Relaxed surfaces of Sr2Zn3YPtK (P-6m2)

Miller indices refer to the conventional cell with roughly a = 4.4 Å, c = 30.5 Å. A slab's termination, or an adsorbate's site, needn't be the most stable one. Unless it was free, the lattice is the bulk crystal's, which may come from another functional.

A (0001) slab (2 K, 2 Pt, 4 Sr, 2 Y and 6 Zn atoms, net moment 0.2 μB), relaxed in r2SCAN+rVV10 with the first 10 atoms held:
16
Lattice="4.4341 0 0 -2.2171 3.8401 0 0 0 42.1519" pbc="T T F"
K 2.217 1.28 15.393
Sr 0 0 19.323
Zn 2.217 1.28 21.34
Pt 0 2.56 21.379
Y 0 0 22.962
Zn 0 2.56 24.605
Zn 2.217 1.28 24.664
Sr 0 0 26.847
Zn 2.217 1.28 29.031
Zn 0 2.56 29.09
K 2.217 1.28 7.888
Sr 0 2.56 11.593
Y 0 0 30.734
Zn 2.217 1.28 32.357
Pt 0 2.56 32.391
Sr 0 0 34.343

A (11-20) slab (10 K, 10 Pt, 20 Sr, 10 Y and 30 Zn atoms, net moment 1.1 μB), relaxed in r2SCAN+rVV10 with the first 16 atoms held:
80
Lattice="7.6801 0 0 0 30.5212 0 0 0 24.4283" pbc="T T F"
Sr 0 0 12.214
Zn 2.56 2.242 12.214
Zn 5.12 2.183 12.214
Y 0 3.885 12.214
Pt 2.56 5.469 12.214
Zn 5.12 5.507 12.214
Sr 0 7.525 12.214
K 5.12 11.454 12.214
Sr 2.56 15.261 12.214
K 5.12 19.067 12.214
Sr 0 22.997 12.214
Zn 5.12 25.014 12.214
Pt 2.56 25.052 12.214
Y 0 26.636 12.214
Zn 2.56 28.279 12.214
Zn 5.12 28.338 12.214
K 5.219 11.488 7.471
K 5.219 19.033 7.471
Sr 0.066 0 7.671
Zn 2.7 2.46 7.744
Zn 5.065 5.089 7.659
Zn 5.065 25.432 7.659
Zn 2.7 28.061 7.744
Zn 5.172 2.348 7.785
Sr 0.065 7.412 7.817
Sr 0.065 23.109 7.817
Zn 5.172 28.173 7.785
Y 0.098 3.806 7.979
Pt 2.547 5.203 7.954
Pt 2.547 25.318 7.954
Y 0.098 26.715 7.979
Sr 2.496 15.261 8.066
Sr 3.868 0 9.848
Pt 6.38 5.436 9.916
Sr 3.908 7.469 9.896
K 1.301 11.389 9.924
K 1.301 19.132 9.924
Sr 3.908 23.053 9.896
Pt 6.38 25.085 9.916
Zn 1.287 2.017 10.002
Zn 6.42 2.169 10.004
Zn 6.42 28.352 10.004
Zn 1.287 28.504 10.002
Y 3.794 3.874 10.122
Zn 1.263 5.59 10.056
Sr 6.34 15.261 10.084
Zn 1.263 24.932 10.056
Y 3.794 26.647 10.122
Y 3.794 3.874 14.307
Sr 6.34 15.261 14.344
Y 3.794 26.647 14.307
Zn 1.287 2.017 14.426
Zn 6.42 2.169 14.424
Zn 1.263 5.59 14.372
Zn 1.263 24.932 14.372
Zn 6.42 28.352 14.424
Zn 1.287 28.504 14.426
Pt 6.38 5.436 14.512
Sr 3.908 7.469 14.532
K 1.301 11.389 14.504
K 1.301 19.132 14.504
Sr 3.908 23.053 14.532
Pt 6.38 25.085 14.512
Sr 3.868 0 14.58
Y 0.098 3.806 16.449
Sr 2.496 15.261 16.363
Y 0.098 26.715 16.449
Pt 2.547 5.203 16.474
Pt 2.547 25.318 16.474
Zn 5.172 2.348 16.644
Sr 0.065 7.412 16.611
Sr 0.065 23.109 16.611
Zn 5.172 28.173 16.644
Zn 2.7 2.46 16.684
Zn 2.7 28.061 16.684
Sr 0.066 0 16.757
Zn 5.065 5.089 16.77
Zn 5.065 25.432 16.77
K 5.219 11.488 16.957
K 5.219 19.033 16.957

A (10-14) slab (6 K, 6 Pt, 12 Sr, 6 Y and 18 Zn atoms, net moment 0.1 μB), relaxed in r2SCAN+rVV10 with the first 18 atoms held:
48
Lattice="4.4341 0 0 0 34.1684 0 0 0 25.4992" pbc="T T F"
Zn 2.217 32.758 10.859
Y 2.217 22.066 11.21
Y 0 30.734 11.273
Pt 0 20.077 11.642
Zn 2.217 28.691 11.678
Zn 2.217 19.467 12.768
Zn 0 28.063 12.795
Sr 0 33.985 12.909
Sr 0 17.089 13.004
Sr 2.217 25.537 12.957
Zn 0 22.959 13.092
Pt 2.217 31.573 13.128
K 2.217 3.902 13.532
K 0 12.429 13.525
Sr 0 7.877 14.1
Zn 2.217 22.436 14.262
Zn 0 31.031 14.289
Y 0 20.34 14.64
Y 0 23.699 7.849
Y 2.217 32.378 7.983
Zn 0 30.436 8.342
Pt 2.217 22.091 8.46
Zn 0 21.146 9.286
Zn 2.217 29.784 9.37
Zn 2.217 24.69 9.544
Sr 0 27.255 9.473
Sr 2.217 1.467 9.597
Sr 2.217 18.808 9.626
Pt 0 33.285 9.576
K 0 5.722 9.988
K 2.217 14.21 9.958
Zn 0 24.215 10.812
Sr 2.217 9.575 10.892
Y 2.217 29.017 14.56
Pt 2.217 18.456 15.146
Zn 0 27.036 15.31
Zn 2.217 26.249 16.128
Sr 2.217 15.625 16.344
Zn 0 17.925 16.329
Sr 0 23.708 16.413
Pt 0 29.541 16.368
Zn 2.217 20.886 16.537
Sr 2.217 31.927 16.509
K 2.217 10.654 17.075
K 0 2.056 17.174
Sr 2.217 6.163 17.265
Zn 2.217 28.654 17.408
Zn 0 20.34 17.539

A (11-24) slab (10 K, 10 Pt, 20 Sr, 10 Y and 30 Zn atoms, net moment 1 μB), relaxed in r2SCAN+rVV10 with the first 36 atoms held:
80
Lattice="7.6801 0 0 0 31.7834 0 0 0 28.2751" pbc="T T F"
Sr 0 4.751 11.979
Sr 6.4 12.799 12.009
Sr 0 20.846 12.038
Sr 3.84 28.69 12.009
Pt 2.56 22.82 12.612
Zn 5.12 22.784 12.601
Zn 1.28 30.787 12.618
Zn 6.4 30.844 12.634
Y 3.84 0.638 13.093
K 5.12 8.525 13.075
K 1.28 16.454 13.071
Y 0 24.341 13.053
Zn 1.28 2.195 13.545
Pt 6.4 2.158 13.534
Zn 2.56 25.919 13.512
Zn 5.12 25.975 13.528
Sr 3.84 4.133 14.108
Sr 2.56 12.18 14.138
Sr 0 28.072 14.138
Sr 3.84 20.227 14.167
Zn 1.28 22.165 14.73
Pt 6.4 22.202 14.741
Zn 5.12 30.168 14.747
Zn 2.56 30.225 14.763
Y 0 0.019 15.222
K 1.28 7.906 15.204
K 5.12 15.836 15.2
Y 3.84 23.722 15.182
Zn 6.4 25.3 15.641
Pt 2.56 1.54 15.663
Zn 5.12 1.577 15.674
Zn 1.28 25.357 15.657
Sr 0 3.514 16.237
Sr 6.4 11.561 16.267
Sr 0 19.609 16.296
Sr 3.84 27.453 16.267
Sr 0.044 22.224 7.868
Zn 5.038 24.477 8.336
K 1.245 17.838 8.512
Pt 2.52 24.28 8.597
Y 0.074 25.628 8.995
Zn 2.68 26.982 9.199
Zn 5.152 27.088 9.261
Sr 3.856 21.567 9.839
Sr 0.058 29.364 9.834
Sr 2.586 13.422 10.179
Pt 6.357 23.512 10.401
Zn 1.245 23.345 10.521
Zn 5.127 31.556 10.517
Zn 2.637 31.702 10.507
K 1.357 9.164 10.681
K 5.134 17.146 10.757
Y 3.794 24.943 11.047
Y 0.035 1.206 11.081
Zn 5.074 2.637 11.249
Pt 2.55 2.52 11.444
Zn 6.413 26.604 11.42
Zn 1.277 26.712 11.45
Pt 2.55 21.841 16.831
Zn 1.277 29.432 16.825
Zn 6.413 29.539 16.855
Zn 5.074 21.723 17.026
Y 0.035 23.154 17.194
Y 3.794 31.2 17.228
K 5.134 7.214 17.518
K 1.357 15.197 17.594
Zn 1.245 1.015 17.754
Zn 2.637 24.441 17.768
Zn 5.127 24.588 17.758
Pt 6.357 0.848 17.874
Sr 2.586 10.938 18.096
Sr 3.856 2.793 18.436
Sr 0.058 26.78 18.441
Zn 5.152 29.056 19.014
Zn 2.68 29.161 19.076
Y 0.074 30.515 19.28
Pt 2.52 0.08 19.678
K 1.245 6.522 19.763
Zn 5.038 31.666 19.939
Sr 0.044 2.136 20.407

A (10-11) slab (6 K, 6 Pt, 12 Sr, 6 Y and 18 Zn atoms, net moment 1.4 μB), relaxed in r2SCAN+rVV10 with the first 21 atoms held:
48
Lattice="4.4341 0 0 2.2171 30.7618 0 0 0 27.3469" pbc="T T F"
Zn 2.217 1.367 11.532
Sr 2.217 22.337 11.59
Zn 2.217 4.665 11.947
Sr 4.434 14.502 11.894
Y 2.217 25.948 12.044
Sr 2.217 29.803 12.529
K 2.217 10.565 12.689
Y 4.434 2.896 13.014
Pt 4.434 24.217 13.117
Sr 4.434 6.507 13.469
Zn 4.434 27.419 13.519
K 2.217 18.119 13.64
Zn 2.217 1.106 14.079
Zn 2.217 24.02 14.382
Pt 2.217 4.307 14.482
Zn 2.217 27.317 14.797
Zn 4.434 0.888 15.342
Sr 4.434 21.858 15.4
Sr 2.217 14.023 15.704
Zn 4.434 4.186 15.757
Y 4.434 25.469 15.854
Sr 4.434 22.84 7.928
Sr 2.217 14.943 8.404
Y 4.434 26.414 8.398
K 4.434 11.066 8.723
Sr 4.434 30.274 8.818
Pt 2.217 24.723 9.223
Y 2.217 3.359 9.348
K 4.434 18.649 9.642
Zn 2.217 27.94 9.679
Sr 2.217 6.967 9.796
Zn 4.434 1.577 10.221
Pt 4.434 4.767 10.579
Zn 4.434 24.508 10.585
Zn 4.434 27.813 10.999
Sr 4.434 29.273 16.551
Y 2.217 2.402 16.708
K 4.434 10.03 16.733
Pt 2.217 23.96 16.924
Sr 2.217 5.884 17.393
Zn 2.217 26.687 17.423
K 4.434 17.584 17.597
Zn 4.434 0.806 17.989
Pt 4.434 3.529 18.209
Zn 4.434 23.719 18.189
Zn 4.434 26.496 18.579
Zn 2.217 0.665 19.127
Zn 2.217 3.353 19.493

A (11-23) slab (10 K, 10 Pt, 20 Sr, 10 Y and 30 Zn atoms, net moment 2 μB), relaxed in r2SCAN+rVV10 with the first 33 atoms held:
80
Lattice="7.6801 0 0 3.8401 31.2375 0 0 0 27.4292" pbc="T T F"
Sr 3.84 29.349 11.548
K 1.28 9.775 11.821
Zn 5.12 0.245 12.013
Zn 2.56 0.303 12.026
Sr 7.68 21.525 12.112
Y 7.68 1.908 12.376
Zn 5.12 23.496 12.542
Sr 6.4 13.494 12.632
Pt 10.24 23.534 12.55
Pt 2.56 3.455 12.713
Zn 5.12 3.492 12.721
Y 7.68 25.081 12.887
Sr 7.68 5.464 13.151
Zn 5.12 26.744 13.25
Zn 10.24 26.686 13.237
K 8.96 17.214 13.442
Sr 7.68 28.877 13.715
K 5.12 9.303 13.987
Zn 5.12 31.01 14.179
Zn 10.24 31.068 14.192
Sr 3.84 21.053 14.279
Y 3.84 1.436 14.542
Zn 8.96 23.024 14.708
Pt 6.4 23.062 14.716
Sr 2.56 13.022 14.798
Zn 1.28 3.02 14.887
Pt 6.4 2.983 14.879
Y 3.84 24.609 15.054
Sr 3.84 4.992 15.317
Zn 6.4 26.214 15.403
Zn 8.96 26.272 15.416
K 5.12 16.742 15.608
Sr 3.84 28.405 15.881
Sr 7.727 22.612 7.858
Zn 5.037 24.895 8.175
Pt 10.2 24.717 8.446
K 8.886 18.261 8.791
Y 7.753 26.086 8.755
Zn 10.359 27.454 8.868
Zn 5.15 27.562 8.917
Sr 7.736 29.87 9.332
K 5.241 10.45 9.491
Zn 6.475 0.998 9.845
Zn 1.284 0.866 9.865
Sr 3.86 22.095 9.864
Y 3.875 2.327 10.325
Pt 6.357 24.067 10.295
Zn 1.25 3.799 10.416
Zn 8.927 23.912 10.429
Pt 6.401 3.659 10.601
Sr 2.497 13.969 10.679
Y 3.795 25.542 10.846
Sr 3.961 5.873 11.049
K 5.107 17.708 11.066
Zn 6.411 27.23 11.105
Zn 8.957 27.338 11.127
K 1.344 8.705 16.281
Zn 8.955 30.42 16.304
Zn 6.411 30.531 16.328
Sr 7.792 20.653 16.387
Y 7.636 0.973 16.585
Sr 6.431 12.562 16.829
Pt 10.241 22.861 16.828
Zn 5.088 2.601 17
Zn 5.089 22.728 17.019
Pt 2.521 2.458 17.132
Y 7.717 24.198 17.105
Sr 7.695 4.421 17.558
Zn 10.317 25.522 17.585
Zn 5.125 25.651 17.566
K 9.032 16.287 18.004
Sr 7.733 27.889 18.098
Zn 5.145 30.204 18.514
Zn 10.352 30.297 18.558
Y 3.911 0.438 18.682
K 5.306 8.338 18.751
Sr 2.6 12.072 18.782
Pt 6.365 1.799 18.983
Zn 1.205 1.644 19.255
Sr 3.902 3.925 19.562

A (10-12) slab (6 K, 6 Pt, 12 Sr, 6 Y and 18 Zn atoms, net moment 1.1 μB), relaxed in r2SCAN+rVV10 with the first 19 atoms held:
48
Lattice="4.4341 0 0 0 31.4726 0 0 0 28.6707" pbc="T T F"
Pt 2.217 3.117 12.192
Y 2.217 24.894 12.392
Zn 0 31.091 12.632
K 2.217 16.929 13.028
Pt 0 23.046 13.247
Sr 2.217 28.661 13.34
Zn 0 2.842 13.443
Zn 0 26.175 14.034
Y 2.217 0.957 14.288
Zn 2.217 22.696 14.479
Sr 2.217 12.613 14.582
K 0 8.609 14.894
Zn 0 30.523 15.129
Sr 2.217 4.486 15.176
Sr 0 20.427 15.228
Zn 2.217 25.919 15.29
Pt 0 2.18 15.916
Y 0 23.956 16.116
Zn 2.217 30.154 16.356
Sr 0 22.313 7.908
Y 0 25.779 8.852
Pt 2.217 23.968 9.439
Sr 0 29.584 9.709
Zn 2.217 27.169 10.296
Y 0 1.869 10.73
Zn 0 23.611 10.769
K 2.217 9.592 10.991
Sr 0 13.474 11.157
Zn 2.217 31.457 11.353
Sr 2.217 21.364 11.533
Sr 0 5.403 11.623
Zn 0 26.883 11.587
K 0 15.956 16.985
Pt 2.217 22.332 16.997
Zn 2.217 1.954 17.18
Sr 0 27.653 17.274
Zn 2.217 24.974 17.821
Y 0 0.039 17.888
Sr 0 11.635 18.072
Zn 0 21.936 18.223
K 2.217 7.614 18.881
Zn 0 24.644 18.944
Sr 0 3.407 19.02
Zn 2.217 29.771 18.974
Pt 2.217 0.975 19.521
Zn 0 29.487 20.082
Zn 0 0.631 20.772
K 2.217 14.244 20.851

A (11-22) slab (10 K, 10 Pt, 20 Sr, 10 Y and 30 Zn atoms, net moment 2 μB), relaxed in r2SCAN+rVV10 with the first 30 atoms held:
80
Lattice="7.6801 0 0 0 30.8416 0 0 0 26.4998" pbc="T T F"
Zn 1.28 1.204 11.37
Zn 6.4 1.263 11.378
Y 3.84 2.889 11.614
K 5.12 18.232 11.603
Zn 1.28 4.493 11.848
Pt 6.4 4.456 11.842
Sr 3.84 6.49 12.138
Sr 0 22.12 12.168
Zn 5.12 24.117 12.458
Pt 2.56 24.155 12.464
K 1.28 10.379 12.703
Y 0 25.722 12.691
Zn 2.56 27.348 12.928
Zn 5.12 27.406 12.936
Sr 6.4 14.146 13.25
Sr 0 29.567 13.25
Zn 2.56 0.944 13.572
Zn 5.12 0.886 13.564
Y 0 2.57 13.808
K 1.28 17.913 13.797
Pt 2.56 4.137 14.036
Zn 5.12 4.175 14.042
Sr 0 6.171 14.332
Sr 3.84 21.801 14.362
Zn 1.28 23.798 14.652
Pt 6.4 23.836 14.658
K 5.12 10.06 14.897
Y 3.84 25.403 14.885
Zn 6.4 27.029 15.122
Zn 1.28 27.087 15.13
Sr 0.068 22.89 7.852
Zn 5.048 25.181 8.008
K 1.507 11.212 8.113
Pt 2.528 25.04 8.287
Y 0.077 26.424 8.498
Zn 2.679 27.798 8.496
Zn 5.152 27.894 8.538
Sr 0.051 30.251 8.791
Zn 2.643 1.819 9.138
Sr 6.304 14.701 9.148
K 1.371 18.528 9.051
Zn 5.134 1.71 9.163
Y 0.045 3.161 9.54
Zn 5.098 4.63 9.521
Pt 2.567 4.518 9.722
Sr 3.855 22.527 9.896
Sr 0.134 6.745 9.995
Pt 6.362 24.516 10.18
Zn 1.249 24.382 10.322
K 5.222 10.583 10.429
Y 3.795 26.043 10.621
Zn 6.41 27.741 10.757
Zn 1.278 27.857 10.773
Sr 3.846 29.927 10.925
Sr 2.523 14.424 11.148
Sr 2.523 13.868 15.352
Sr 3.846 29.206 15.575
Zn 1.278 0.435 15.727
Zn 6.41 0.551 15.743
Y 3.795 2.248 15.879
K 5.222 17.709 16.071
Zn 1.249 3.91 16.178
Pt 6.362 3.776 16.32
Sr 0.134 21.547 16.505
Sr 3.855 5.765 16.604
Pt 2.567 23.773 16.778
Zn 5.098 23.661 16.978
Y 0.045 25.13 16.959
Zn 5.134 26.582 17.337
K 1.371 9.764 17.449
Sr 6.304 13.591 17.352
Zn 2.643 26.472 17.362
Sr 0.051 28.882 17.709
Zn 5.152 0.398 17.962
Zn 2.679 0.494 18.004
Y 0.077 1.868 18.001
Pt 2.528 3.252 18.213
K 1.507 17.08 18.387
Zn 5.048 3.11 18.492
Sr 0.068 5.401 18.648

A (10-13) slab (6 K, 6 Pt, 12 Sr, 6 Y and 18 Zn atoms, net moment 0.1 μB), relaxed in r2SCAN+rVV10 with the first 27 atoms held:
48
Lattice="4.4341 0 0 2.2171 32.6229 0 0 0 29.7423" pbc="T T F"
Zn 4.434 25.608 12.061
K 2.217 15.579 12.38
Zn 2.217 30.201 12.427
Y 2.217 23.564 12.658
Sr 2.217 2.972 13.094
K 4.434 7.1 13.284
Pt 4.434 21.63 13.296
Sr 2.217 11.113 13.431
Pt 4.434 0.596 13.566
Zn 4.434 29.693 13.603
Sr 2.217 27.199 14.03
Zn 4.434 24.649 14.436
Zn 2.217 21.143 14.48
Zn 2.217 0.18 14.777
Sr 4.434 18.803 14.965
Y 2.217 30.834 15.402
Zn 2.217 24.252 15.654
K 4.434 14.223 15.973
Zn 4.434 28.844 16.019
Y 4.434 22.208 16.25
Sr 4.434 1.616 16.687
K 2.217 5.744 16.877
Pt 2.217 20.274 16.889
Sr 4.434 9.757 17.024
Zn 2.217 28.337 17.196
Pt 4.434 31.863 17.159
Sr 4.434 25.843 17.623
Sr 4.434 21.493 7.912
Y 4.434 24.84 9.22
K 2.217 8.354 9.613
Pt 2.217 22.978 9.61
Sr 4.434 12.2 10.097
Sr 4.434 28.523 10.54
Zn 2.217 26.051 10.82
Zn 4.434 22.484 10.899
Sr 2.217 20.156 11.399
Y 4.434 32.143 11.976
Zn 2.217 23.01 18.043
Zn 4.434 19.939 18.105
Zn 2.217 31.502 18.387
Y 4.434 29.514 18.867
Zn 4.434 22.612 19.117
Zn 2.217 27.667 19.742
K 2.217 12.463 19.818
Sr 2.217 0.048 20.4
Pt 2.217 30.288 20.61
Zn 4.434 27.177 20.746
Zn 4.434 29.697 21.783

A (10-14) slab (6 K, 6 Pt, 12 Sr, 6 Y and 18 Zn atoms, net moment 0.6 μB), relaxed in r2SCAN+rVV10 with the first 29 atoms held:
48
Lattice="4.4341 0 0 0 34.1684 0 0 0 30.5654" pbc="T T F"
Sr 2.217 9.604 12.306
Zn 0 24.162 12.468
Y 2.217 22.066 12.846
Y 0 30.734 12.909
Pt 0 20.077 13.278
Zn 2.217 28.691 13.314
Zn 2.217 19.467 14.404
Zn 0 28.063 14.431
Sr 0 33.985 14.545
Sr 0 17.089 14.64
Sr 2.217 25.537 14.593
Zn 0 22.959 14.728
Pt 2.217 31.573 14.764
K 2.217 3.902 15.168
K 0 12.429 15.161
Sr 0 7.877 15.736
Zn 2.217 22.436 15.898
Zn 0 31.031 15.925
Y 0 20.34 16.276
Y 2.217 29.007 16.339
Pt 2.217 18.35 16.708
Zn 0 26.964 16.744
Zn 0 17.741 17.834
Zn 2.217 26.336 17.861
Sr 0 23.811 18.023
Sr 2.217 32.258 17.975
Zn 2.217 21.232 18.158
Pt 0 29.846 18.195
K 2.217 10.702 18.591
Sr 0 20.557 7.899
Y 0 23.721 9.557
Pt 2.217 21.827 9.75
Zn 0 21.203 10.988
Sr 2.217 18.856 11.222
Zn 2.217 24.74 11.286
Sr 0 27.228 11.262
K 0 5.78 11.638
K 0 2.049 19.01
Sr 2.217 6.218 18.958
Zn 0 20.569 19.165
Zn 2.217 29.362 19.381
Y 0 27.332 19.645
Zn 2.217 25.391 20.313
Zn 0 24.796 21.262
Pt 2.217 27.914 21.459
Sr 0 30.306 21.507
K 0 8.306 22.109
Zn 0 27.193 22.563

A (10-14) slab (10 K, 10 Pt, 20 Sr, 10 Y and 30 Zn atoms, net moment 1 μB), relaxed in r2SCAN+rVV10 with the first 32 atoms held:
80
Lattice="4.4341 0 0 0 34.1684 0 0 0 37.4257" pbc="T T F"
Sr 0 7.877 15.736
Zn 2.217 22.436 15.898
Zn 0 31.031 15.925
Y 0 20.34 16.276
Y 2.217 29.007 16.339
Pt 2.217 18.35 16.708
Zn 0 26.964 16.744
Zn 0 17.741 17.834
Zn 2.217 26.336 17.861
Sr 0 23.811 18.023
Sr 2.217 32.258 17.975
Sr 2.217 15.363 18.071
Zn 2.217 21.232 18.158
Pt 0 29.846 18.195
K 0 2.175 18.598
K 2.217 10.702 18.591
Sr 2.217 6.151 19.166
Zn 0 20.71 19.328
Zn 2.217 29.305 19.355
Y 2.217 18.614 19.707
Y 0 27.281 19.77
Pt 0 16.624 20.138
Zn 2.217 25.238 20.174
Zn 2.217 16.014 21.264
Zn 0 24.61 21.291
Sr 0 30.532 21.406
Sr 0 13.637 21.501
Sr 2.217 22.084 21.453
Zn 0 19.506 21.589
Pt 2.217 28.12 21.625
K 2.217 0.449 22.029
K 0 8.976 22.021
Sr 0 20.529 7.905
Y 0 23.664 9.649
Pt 2.217 21.749 9.795
Zn 0 21.105 11
Sr 0 27.245 11.217
Sr 2.217 18.785 11.254
Zn 2.217 24.781 11.33
K 0 5.211 11.545
Sr 2.217 8.973 12.41
Zn 0 24.214 12.521
Y 2.217 22.08 12.816
Y 0 30.657 13.053
Pt 0 19.996 13.274
Zn 2.217 28.669 13.263
Zn 2.217 19.473 14.407
Zn 0 28.039 14.421
Sr 2.217 25.53 14.625
Sr 0 33.939 14.62
K 0 12.41 14.682
Sr 0 17.085 14.675
Zn 0 22.96 14.739
Pt 2.217 31.584 14.681
K 2.217 3.998 15.18
Sr 0 4.536 22.513
Zn 2.217 19.07 22.835
Zn 0 27.569 22.765
Y 0 16.949 23.029
Y 2.217 25.527 23.246
Zn 0 23.347 23.505
Pt 2.217 15.154 23.63
Zn 0 14.507 24.71
Zn 2.217 22.719 24.655
Sr 2.217 28.882 24.793
Zn 2.217 17.509 24.99
Sr 0 20.21 25.12
Pt 0 26.539 25.093
Sr 2.217 2.534 25.597
K 2.217 6.747 25.933
Zn 0 16.92 25.976
K 0 32.731 26.24
Zn 2.217 26.043 26.259
Y 0 23.962 26.387
Zn 2.217 22.024 27.179
Zn 0 21.504 28.171
Pt 2.217 24.529 28.254
Sr 0 26.958 28.353
K 0 3.405 29.19
Zn 0 23.86 29.352

A (11-23) slab (10 K, 10 Pt, 20 Sr, 10 Y and 30 Zn atoms, net moment 1.4 μB), relaxed in r2SCAN+rVV10 with the first 33 atoms held:
80
Lattice="7.6801 0 0 3.8401 31.2375 0 0 0 27.7207" pbc="T T F"
Sr 3.84 29.349 11.548
K 1.28 9.775 11.821
Zn 5.12 0.245 12.013
Zn 2.56 0.303 12.026
Sr 7.68 21.525 12.112
Y 7.68 1.908 12.376
Zn 5.12 23.496 12.542
Sr 6.4 13.494 12.632
Pt 10.24 23.534 12.55
Pt 2.56 3.455 12.713
Zn 5.12 3.492 12.721
Y 7.68 25.081 12.887
Sr 7.68 5.464 13.151
Zn 5.12 26.744 13.25
Zn 10.24 26.686 13.237
K 8.96 17.214 13.442
Sr 7.68 28.877 13.715
K 5.12 9.303 13.987
Zn 5.12 31.01 14.179
Zn 10.24 31.068 14.192
Sr 3.84 21.053 14.279
Y 3.84 1.436 14.542
Zn 8.96 23.024 14.708
Pt 6.4 23.062 14.716
Sr 2.56 13.022 14.798
Zn 1.28 3.02 14.887
Pt 6.4 2.983 14.879
Y 3.84 24.609 15.054
Sr 3.84 4.992 15.317
Zn 6.4 26.214 15.403
Zn 8.96 26.272 15.416
K 5.12 16.742 15.608
Sr 3.84 28.405 15.881
Sr 7.7 22.597 7.871
Zn 5.026 24.892 8.181
Pt 10.189 24.694 8.446
Y 7.749 26.072 8.756
Zn 10.359 27.435 8.856
Zn 5.149 27.555 8.917
Sr 7.737 29.868 9.333
K 5.248 10.427 9.465
Zn 6.476 0.997 9.847
Zn 1.285 0.869 9.863
Sr 3.856 22.103 9.891
Y 3.878 2.324 10.324
Pt 6.354 24.042 10.285
Zn 1.251 3.795 10.414
Zn 8.921 23.896 10.43
Pt 6.403 3.662 10.602
Sr 2.503 13.946 10.729
K 5.333 17.718 10.722
Y 3.79 25.545 10.849
Sr 3.963 5.872 11.04
Zn 6.412 27.235 11.106
Zn 8.957 27.339 11.123
K 1.333 8.732 16.309
Zn 8.956 30.417 16.304
Zn 6.412 30.531 16.327
Sr 7.771 20.661 16.39
Y 7.635 0.972 16.585
Sr 6.387 12.562 16.789
Pt 10.24 22.862 16.829
Zn 5.087 2.601 17
Zn 5.088 22.749 17.029
Pt 2.519 2.456 17.132
Y 7.722 24.2 17.108
Sr 7.691 4.418 17.562
Zn 10.323 25.518 17.591
Zn 5.13 25.647 17.571
K 9.253 16.419 17.915
Sr 7.735 27.891 18.095
Zn 5.147 30.203 18.514
Zn 10.355 30.298 18.56
Y 3.915 0.438 18.681
K 5.241 8.393 18.737
Sr 2.464 12.201 18.837
Pt 6.365 1.803 18.985
Zn 1.204 1.634 19.256
Sr 3.898 3.924 19.56
K 5.72 14.992 20.314

A (11-21) slab (10 K, 10 Pt, 20 Sr, 10 Y and 30 Zn atoms, net moment 1.1 μB), relaxed in r2SCAN+rVV10 with the first 28 atoms held:
80
Lattice="7.6801 0 0 3.8401 30.6016 0 0 0 26.3315" pbc="T T F"
Zn 5.12 27.942 11.214
Zn 10.24 27.883 11.21
Sr 7.68 30.12 11.373
Zn 1.28 1.696 11.531
Zn 6.4 1.754 11.535
Y 3.84 3.393 11.654
Zn 1.28 5.011 11.772
Pt 6.4 4.972 11.769
Sr 3.84 7.023 11.918
K 8.96 10.942 12.202
Sr 6.4 14.739 12.478
K 8.96 18.535 12.754
Sr 3.84 22.454 13.039
Pt 6.4 24.505 13.188
Zn 8.96 24.467 13.185
Y 3.84 26.084 13.302
Zn 6.4 27.723 13.421
Zn 8.96 27.782 13.426
Sr 3.84 29.959 13.584
Zn 5.12 1.535 13.742
Zn 2.56 1.594 13.746
Y 7.68 3.233 13.865
Pt 2.56 4.812 13.98
Zn 5.12 4.85 13.983
Sr 7.68 6.862 14.129
K 5.12 10.781 14.414
Sr 2.56 14.578 14.69
K 5.12 18.375 14.965
K 1.521 11.473 7.58
K 9.088 18.809 8.034
Sr 6.332 14.999 8.36
Zn 8.884 25.181 8.649
Sr 3.896 22.878 8.675
Pt 6.373 25.072 8.947
Y 3.905 26.457 9.01
Zn 6.513 27.831 8.965
Zn 8.985 27.961 9.002
Sr 3.897 30.29 9.123
Zn 5.122 1.993 9.318
Zn 2.634 2.126 9.282
Zn 5.091 4.995 9.448
Y 7.713 3.508 9.566
Pt 2.562 4.87 9.648
Sr 7.821 7.12 9.758
K 5.231 10.98 9.922
Sr 2.544 14.887 10.412
K 5.158 18.771 10.435
Sr 7.733 22.681 10.729
Pt 10.206 24.715 10.886
Zn 5.09 24.588 11.023
Y 7.646 26.234 11.207
Zn 5.103 24.224 15.33
Sr 7.743 22.34 15.351
Y 7.635 25.945 15.39
Pt 10.216 24.364 15.482
Zn 10.258 27.638 15.629
Zn 5.129 27.795 15.645
Zn 1.285 1.203 15.933
Zn 6.412 1.361 15.941
Y 3.789 3.065 15.951
Sr 7.711 29.788 15.957
Zn 1.251 4.763 16.132
Pt 6.364 4.621 16.28
Sr 3.863 6.624 16.423
Sr 6.369 14.434 16.63
K 1.378 10.64 17.005
Sr 3.9 22.244 17.423
K 9.062 18.17 17.474
Pt 6.384 24.463 17.454
Y 3.938 25.857 17.528
Zn 8.905 24.554 17.758
Zn 9.012 27.289 17.836
Zn 6.538 27.184 17.863
Y 7.774 2.841 18.081
Sr 3.902 29.63 18.114
Zn 5.169 1.388 18.179
Zn 2.695 1.483 18.214
Pt 2.532 4.244 18.208
Zn 5.054 4.098 18.497
Sr 7.742 6.406 18.495
